Relaxed structures from a DFT study of the Σ9 (221)[1-10] symmetric tilt grain boundary in bcc Ta

They can include metastable forms and reference structures, such as a clean host or a free molecule. Learned potentials proposed many of the starting structures, and made any amorphous part.

One form of the boundary (Ta94), relaxed in r2SCAN:
94
Lattice="9.3474 0 0 -2.3369 7.0106 0 0 0 26.1682" pbc="T T T"
Ta 3.513 2.708 0.14
Ta 8.177 2.698 0.142
Ta 5.842 1.122 0.718
Ta 1.167 1.145 0.793
Ta 1.174 6.61 1.217
Ta 5.832 6.606 1.191
Ta -1.153 5.084 1.742
Ta 3.488 5.075 1.719
Ta 5.831 3.442 2.283
Ta 1.175 3.479 2.352
Ta 8.173 1.944 2.825
Ta 3.509 1.901 2.874
Ta 5.87 0.383 3.724
Ta 1.144 0.431 3.797
Ta 5.852 5.78 3.809
Ta 1.168 5.805 3.886
Ta -1.258 4.237 4.392
Ta 3.603 4.24 4.375
Ta 5.815 2.935 5.193
Ta 1.185 3.277 5.403
Ta 8.231 1.228 5.465
Ta 3.481 1.162 5.576
Ta -0.302 5.833 6.339
Ta 2.611 5.798 6.345
Ta 5.837 5.7 6.512
Ta 5.99 1.169 7.272
Ta 1.06 1.262 7.296
Ta 3.533 3.125 7.471
Ta 8.116 3.188 7.452
Ta 1.146 4.343 8.325
Ta 5.828 4.155 8.564
Ta 3.495 0.349 8.678
Ta 3.584 5.835 8.919
Ta -1.279 5.85 8.914
Ta 8.179 0.514 9.209
Ta 1.175 1.985 9.942
Ta 5.811 1.891 9.99
Ta 3.479 3.516 10.449
Ta -1.156 3.527 10.496
Ta 1.16 5.159 11.016
Ta 5.839 5.124 11.138
Ta 3.52 6.636 11.609
Ta -1.187 6.655 11.591
Ta 3.5 1.175 12.03
Ta 8.181 1.194 12.088
Ta 1.168 2.763 12.618
Ta 5.838 2.733 12.693
Ta -1.166 4.313 13.226
Ta 3.498 4.303 13.224
Ta 1.169 5.888 13.802
Ta 5.843 5.866 13.877
Ta 1.178 0.405 14.275
Ta 5.837 0.4 14.302
Ta 3.522 1.935 14.803
Ta 8.164 1.927 14.826
Ta 5.835 3.531 15.437
Ta 1.18 3.569 15.367
Ta -1.162 5.067 15.909
Ta 3.502 5.109 15.958
Ta 1.14 6.627 16.808
Ta 1.158 1.23 16.893
Ta 5.866 6.579 16.881
Ta 5.843 1.205 16.97
Ta 3.407 2.771 17.459
Ta 8.269 2.773 17.476
Ta 1.196 4.076 18.277
Ta 5.826 3.734 18.487
Ta -1.221 5.783 18.549
Ta 3.529 5.849 18.66
Ta 4.399 1.213 19.429
Ta 7.312 1.178 19.423
Ta 1.174 1.311 19.596
Ta 5.95 5.749 20.38
Ta 1.02 5.841 20.356
Ta -1.106 3.822 20.536
Ta 3.477 3.886 20.555
Ta 5.864 2.667 21.409
Ta 1.182 2.855 21.648
Ta 3.516 6.662 21.762
Ta 3.427 1.175 22.003
Ta 8.29 1.16 21.998
Ta -1.168 6.496 22.293
Ta 5.835 5.026 23.027
Ta 1.199 5.12 23.074
Ta 3.532 3.495 23.533
Ta 8.166 3.484 23.581
Ta 5.851 1.852 24.1
Ta 1.172 1.887 24.222
Ta 3.49 0.374 24.693
Ta 8.198 0.356 24.676
Ta 3.51 5.835 25.114
Ta -1.17 5.817 25.172
Ta 5.842 4.248 25.703
Ta 1.172 4.277 25.777

One form of the boundary (Ta44), relaxed in r2SCAN:
{"group": "Cmcm", "cell": {"a": 4.674, "b": 14.021, "c": 24.486}, "sites": [["Ta", "4a", 0, 0, 0], ["Ta", "4c", 0, 0.1035, 0.75], ["Ta", "4c", 0, 0.2865, 0.25], ["Ta", "4c", 0, 0.3267, 0.75], ["Ta", "8f", 0, 0.0537, 0.6153], ["Ta", "8f", 0, 0.1101, 0.1842], ["Ta", "8f", 0, 0.1662, 0.0687], ["Ta", "8f", 0, 0.2211, 0.5433], ["Ta", "8f", 0, 0.2727, 0.6509], ["Ta", "8f", 0, 0.3337, 0.1345], ["Ta", "8f", 0, 0.39, 0.0231], ["Ta", "8f", 0, 0.4449, 0.588], ["Ta", "8f", 0, 0.4934, 0.1962]]}

One form of the boundary (Ta46), relaxed in r2SCAN:
{"group": "C222_1", "cell": {"a": 4.674, "b": 14.021, "c": 25.637}, "sites": [["Ta", "4a", 0.0421, 0, 0.5], ["Ta", "4b", 0, 0.2884, 0.25], ["Ta", "4b", 0, 0.3241, 0.75], ["Ta", "8c", 0.0384, 0.3326, 0.3698], ["Ta", "8c", 0.0397, 0.2808, 0.6476], ["Ta", "8c", 0.0401, 0.1134, 0.3213], ["Ta", "8c", 0.041, 0.2223, 0.5428], ["Ta", "8c", 0.0413, 0.1664, 0.4347], ["Ta", "8c", 0.0416, 0.388, 0.4788], ["Ta", "8c", 0.0426, 0.0521, 0.6044], ["Ta", "8c", 0.0429, 0.4435, 0.5861], ["Ta", "8c", 0.052, 0.4997, 0.3049], ["Ta", "8c", 0.0525, 0.1096, 0.7014]]}

The cleaved cell (Ta94, net moment 1 μB), relaxed in r2SCAN:
94
Lattice="9.3474 0 0 -2.3369 7.0106 0 0 0 39.1682" pbc="T T F"
Ta 1.15 1.221 7.027
Ta 5.839 1.203 7.033
Ta 3.492 2.797 7.392
Ta 8.161 2.816 7.391
Ta 1.155 4.226 7.837
Ta 5.82 4.244 7.854
Ta -1.18 5.777 8.407
Ta 3.484 5.774 8.414
Ta 3.494 0.387 8.788
Ta 8.162 0.388 8.779
Ta 1.153 1.95 9.533
Ta 5.827 1.946 9.532
Ta 8.162 3.503 10.039
Ta 3.49 3.494 10.052
Ta 1.158 5.078 10.549
Ta 5.823 5.082 10.55
Ta -1.178 6.619 11.092
Ta 3.484 6.62 11.097
Ta 3.49 1.131 11.649
Ta 8.163 1.137 11.619
Ta 1.163 2.737 12.203
Ta 5.824 2.723 12.21
Ta -1.175 4.313 12.727
Ta 3.494 4.301 12.766
Ta 5.828 5.835 13.349
Ta 1.162 5.856 13.371
Ta 1.148 0.383 13.817
Ta 5.847 0.376 13.831
Ta 8.159 1.924 14.315
Ta 3.512 1.913 14.376
Ta 1.185 3.537 14.952
Ta 5.802 3.524 14.953
Ta -1.159 5.084 15.452
Ta 3.48 5.083 15.512
Ta 5.82 6.533 16.252
Ta 1.071 1.216 16.457
Ta 5.883 1.191 16.518
Ta 1.132 6.681 16.624
Ta 8.203 2.818 16.923
Ta 3.421 2.705 17.061
Ta 1.139 3.994 17.874
Ta 5.832 3.778 17.998
Ta -1.302 5.782 18.083
Ta 3.57 5.844 18.189
Ta 4.654 1.241 19.022
Ta 7.649 1.243 18.953
Ta 1.652 1.243 19.111
Ta 1.105 5.888 19.837
Ta 5.9 5.744 19.945
Ta 3.466 3.836 20.059
Ta -1.119 3.997 20.197
Ta 5.915 2.711 20.974
Ta 1.127 2.841 21.136
Ta 3.534 6.663 21.354
Ta 3.458 1.202 21.541
Ta 8.268 1.196 21.597
Ta -1.17 6.548 21.848
Ta 1.168 5.128 22.56
Ta 5.832 5.057 22.572
Ta 3.51 3.538 23.079
Ta 8.163 3.541 23.133
Ta 1.172 1.939 23.735
Ta 5.812 1.891 23.652
Ta 3.47 0.381 24.223
Ta 8.183 0.384 24.222
Ta -1.177 5.856 24.744
Ta 3.491 5.863 24.69
Ta 1.161 4.306 25.322
Ta 5.822 4.284 25.253
Ta 3.502 2.753 25.843
Ta 8.157 2.736 25.85
Ta 1.164 1.201 26.449
Ta 5.825 1.17 26.401
Ta 5.829 6.619 26.924
Ta 1.161 6.608 26.967
Ta -1.157 5.069 27.509
Ta 3.481 5.067 27.497
Ta 5.839 3.526 28.004
Ta 1.16 3.551 28.123
Ta 3.484 1.967 28.559
Ta 8.191 1.966 28.596
Ta 1.168 0.409 29.106
Ta 5.829 0.394 29.083
Ta 5.84 5.87 29.615
Ta 1.156 5.848 29.85
Ta 3.57 4.25 30.285
Ta -1.239 4.273 30.267
Ta 5.874 2.686 30.73
Ta 1.117 2.719 30.782
Ta 3.463 1.373 31.246
Ta 8.174 1.081 31.3
Ta 3.422 6.674 31.639
Ta -1.131 6.671 31.651
Ta 5.793 5.224 32.141

The cleaved cell (Ta94), relaxed in r2SCAN:
94
Lattice="9.3474 0 0 -2.3369 7.0106 0 0 0 39.1682" pbc="T T F"
Ta 3.709 5.14 6.8
Ta 5.85 6.794 7.159
Ta 5.794 1.082 7.669
Ta 1.16 1.34 7.666
Ta 8.151 2.706 8.05
Ta 3.493 2.82 8.121
Ta 1.205 4.314 8.548
Ta 5.822 4.278 8.557
Ta -1.222 5.851 9.079
Ta 3.551 5.866 9.277
Ta 3.45 0.413 9.552
Ta 8.188 0.443 9.741
Ta 1.143 2.006 10.271
Ta 5.842 1.96 10.259
Ta -1.177 3.562 10.727
Ta 3.497 3.515 10.821
Ta 1.147 5.105 11.277
Ta 5.866 5.089 11.375
Ta 3.507 6.634 11.917
Ta -1.143 6.661 11.867
Ta 3.516 1.189 12.386
Ta 8.195 1.191 12.417
Ta 5.848 2.746 13.007
Ta 1.18 2.769 12.966
Ta -1.167 4.324 13.513
Ta 3.521 4.317 13.546
Ta 1.175 5.886 14.098
Ta 5.859 5.87 14.168
Ta 1.178 0.407 14.6
Ta 5.851 0.396 14.629
Ta 3.526 1.948 15.12
Ta 8.168 1.938 15.138
Ta 1.175 3.577 15.694
Ta 5.851 3.553 15.746
Ta -1.153 5.08 16.236
Ta 3.508 5.119 16.287
Ta 1.151 6.62 17.083
Ta 1.174 1.231 17.215
Ta 5.872 6.591 17.214
Ta 5.842 1.215 17.289
Ta 3.415 2.787 17.773
Ta 8.275 2.774 17.798
Ta 1.2 4.09 18.588
Ta 5.825 3.75 18.8
Ta -1.205 5.796 18.873
Ta 3.53 5.852 18.985
Ta 4.369 1.214 19.74
Ta 7.285 1.192 19.746
Ta 1.125 1.337 19.913
Ta 1.023 5.832 20.689
Ta 5.956 5.76 20.689
Ta -1.119 3.824 20.847
Ta 3.473 3.894 20.888
Ta 5.851 2.673 21.731
Ta 1.17 2.861 21.983
Ta 3.515 6.669 22.083
Ta 3.422 1.184 22.319
Ta 8.279 1.161 22.314
Ta -1.172 6.511 22.611
Ta 5.824 5.043 23.338
Ta 1.198 5.13 23.388
Ta 3.536 3.506 23.868
Ta 8.152 3.492 23.894
Ta 5.846 1.865 24.424
Ta 1.167 1.905 24.532
Ta 3.487 0.374 25.013
Ta 8.195 0.356 25.006
Ta -1.171 5.803 25.486
Ta 3.506 5.835 25.495
Ta 5.84 4.257 26.046
Ta 1.17 4.282 26.091
Ta 3.514 2.73 26.629
Ta 8.165 2.707 26.631
Ta 1.17 1.133 27.197
Ta 5.834 1.125 27.196
Ta 1.198 6.579 27.731
Ta 5.812 6.585 27.726
Ta -1.168 5.061 28.248
Ta 3.506 5.066 28.324
Ta 1.186 3.5 28.842
Ta 5.825 3.481 28.78
Ta 3.511 1.937 29.322
Ta 8.172 1.92 29.314
Ta 1.172 0.387 29.855
Ta 5.834 0.362 30.082
Ta 1.112 5.793 30.5
Ta 5.911 5.768 30.508
Ta -1.13 4.216 30.967
Ta 3.456 4.255 31.006
Ta 1.181 2.6 31.529
Ta 5.798 2.889 31.465
Ta 3.558 1.176 31.889
Ta 8.083 1.176 31.869
Ta -1.216 6.75 32.368

The cleaved cell (Ta94, net moment 1 μB), relaxed in r2SCAN under constraints:
94
Lattice="9.3474 0 0 -2.3369 7.0106 0 0 0 39.1682" pbc="T T F"
Ta 1.168 1.235 7.032
Ta 5.84 1.229 7.039
Ta 3.508 2.836 7.393
Ta 8.177 2.819 7.397
Ta 1.163 4.255 7.848
Ta 5.849 4.256 7.858
Ta -1.169 5.801 8.419
Ta 3.507 5.794 8.414
Ta 3.508 0.411 8.781
Ta 8.178 0.406 8.796
Ta 1.169 1.973 9.532
Ta 5.843 1.966 9.541
Ta 3.51 3.523 10.047
Ta -1.171 3.52 10.052
Ta 1.171 5.101 10.548
Ta 5.843 5.108 10.573
Ta -1.168 6.646 11.096
Ta 3.507 6.639 11.103
Ta 3.508 1.165 11.626
Ta 8.18 1.151 11.646
Ta 5.848 2.743 12.224
Ta 1.166 2.756 12.189
Ta -1.169 4.322 12.748
Ta 3.508 4.329 12.753
Ta 1.169 5.888 13.345
Ta 5.843 5.866 13.42
Ta 1.178 0.405 13.818
Ta 5.837 0.4 13.845
Ta 3.522 1.935 14.346
Ta 8.164 1.927 14.369
Ta 1.18 3.569 14.91
Ta 5.835 3.531 14.98
Ta -1.162 5.067 15.452
Ta 3.502 5.109 15.501
Ta 1.158 1.23 16.436
Ta 1.14 6.627 16.351
Ta 5.866 6.579 16.425
Ta 5.843 1.205 16.513
Ta 3.407 2.771 17.003
Ta 8.269 2.773 17.019
Ta 1.196 4.076 17.82
Ta 5.826 3.734 18.03
Ta -1.221 5.783 18.093
Ta 3.529 5.849 18.204
Ta 4.399 1.213 18.972
Ta 7.312 1.178 18.966
Ta 1.174 1.311 19.14
Ta 5.95 5.749 19.924
Ta 1.02 5.841 19.9
Ta -1.106 3.822 20.079
Ta 3.477 3.886 20.098
Ta 5.864 2.667 20.953
Ta 1.182 2.855 21.191
Ta 3.516 6.662 21.306
Ta 3.427 1.175 21.547
Ta 8.29 1.16 21.541
Ta -1.168 6.496 21.836
Ta 5.835 5.026 22.57
Ta 1.199 5.12 22.617
Ta 3.532 3.495 23.076
Ta 8.166 3.484 23.124
Ta 5.851 1.852 23.644
Ta 1.172 1.887 23.766
Ta 3.49 0.374 24.237
Ta 8.198 0.356 24.219
Ta -1.17 5.817 24.715
Ta 3.51 5.835 24.657
Ta 5.842 4.248 25.246
Ta 1.172 4.277 25.321
Ta 3.513 2.708 25.851
Ta 8.177 2.698 25.853
Ta 5.841 1.133 26.4
Ta 1.167 1.157 26.454
Ta 5.835 6.576 26.921
Ta 1.173 6.575 26.964
Ta -1.147 5.038 27.505
Ta 3.492 5.034 27.488
Ta 5.85 3.487 27.998
Ta 1.169 3.517 28.119
Ta 3.494 1.928 28.557
Ta 8.201 1.928 28.597
Ta 1.176 0.37 29.11
Ta 5.838 0.356 29.083
Ta 5.847 5.83 29.612
Ta 1.166 5.809 29.848
Ta -1.23 4.238 30.265
Ta 3.578 4.21 30.28
Ta 5.886 2.647 30.727
Ta 1.126 2.683 30.78
Ta 3.476 1.335 31.241
Ta 8.183 1.04 31.299
Ta 3.429 6.63 31.638
Ta -1.123 6.637 31.655
Ta 5.802 5.181 32.136

The cleaved cell (Ta94), relaxed in r2SCAN under constraints:
94
Lattice="9.3474 0 0 -2.3369 7.0106 0 0 0 39.1682" pbc="T T F"
Ta 3.707 5.138 6.802
Ta 5.844 6.791 7.165
Ta 5.789 1.083 7.674
Ta 1.16 1.328 7.673
Ta 8.148 2.701 8.056
Ta 3.488 2.819 8.123
Ta 1.2 4.311 8.553
Ta 5.817 4.274 8.564
Ta -1.227 5.845 9.089
Ta 3.545 5.862 9.28
Ta 3.444 0.409 9.552
Ta 8.182 0.439 9.746
Ta 1.139 2.002 10.276
Ta 5.837 1.956 10.265
Ta -1.183 3.558 10.733
Ta 3.492 3.513 10.824
Ta 1.142 5.104 11.285
Ta 5.857 5.089 11.388
Ta 3.499 6.632 11.919
Ta -1.15 6.655 11.872
Ta 3.509 1.184 12.387
Ta 8.188 1.188 12.422
Ta 5.841 2.743 13.01
Ta 1.174 2.766 12.966
Ta -1.174 4.318 13.518
Ta 3.512 4.313 13.548
Ta 1.169 5.888 14.122
Ta 5.843 5.866 14.197
Ta 1.178 0.405 14.595
Ta 5.837 0.4 14.622
Ta 3.522 1.935 15.123
Ta 8.164 1.927 15.146
Ta 1.18 3.569 15.687
Ta 5.835 3.531 15.757
Ta -1.162 5.067 16.229
Ta 3.502 5.109 16.278
Ta 1.14 6.627 17.128
Ta 1.158 1.23 17.213
Ta 5.866 6.579 17.202
Ta 5.843 1.205 17.29
Ta 3.407 2.771 17.78
Ta 8.269 2.773 17.796
Ta 1.196 4.076 18.597
Ta 5.826 3.734 18.807
Ta -1.221 5.783 18.87
Ta 3.529 5.849 18.981
Ta 4.399 1.213 19.749
Ta 7.312 1.178 19.743
Ta 1.174 1.311 19.917
Ta 5.95 5.749 20.701
Ta 1.02 5.841 20.677
Ta -1.106 3.822 20.856
Ta 3.477 3.886 20.875
Ta 5.864 2.667 21.73
Ta 1.182 2.855 21.968
Ta 3.516 6.662 22.083
Ta 3.427 1.175 22.324
Ta 8.29 1.16 22.318
Ta -1.168 6.496 22.613
Ta 5.835 5.026 23.347
Ta 1.199 5.12 23.394
Ta 3.532 3.495 23.853
Ta 8.166 3.484 23.901
Ta 5.851 1.852 24.42
Ta 1.172 1.887 24.543
Ta 3.49 0.374 25.014
Ta 8.198 0.356 24.996
Ta 3.51 5.835 25.434
Ta -1.17 5.817 25.492
Ta 5.842 4.248 26.023
Ta 1.172 4.277 26.098
Ta 3.513 2.708 26.628
Ta 8.177 2.698 26.63
Ta 1.173 1.125 27.208
Ta 5.84 1.112 27.187
Ta 1.201 6.572 27.731
Ta 5.817 6.575 27.715
Ta -1.163 5.055 28.245
Ta 3.509 5.061 28.304
Ta 1.191 3.493 28.843
Ta 5.827 3.475 28.766
Ta 3.516 1.927 29.319
Ta 8.173 1.912 29.308
Ta 1.174 0.38 29.857
Ta 5.838 0.349 30.072
Ta 1.118 5.786 30.498
Ta 5.913 5.757 30.497
Ta -1.127 4.208 30.961
Ta 3.462 4.246 30.996
Ta 1.183 2.594 31.527
Ta 5.805 2.879 31.456
Ta 3.564 1.172 31.885
Ta 8.084 1.164 31.862
Ta -1.211 6.746 32.366
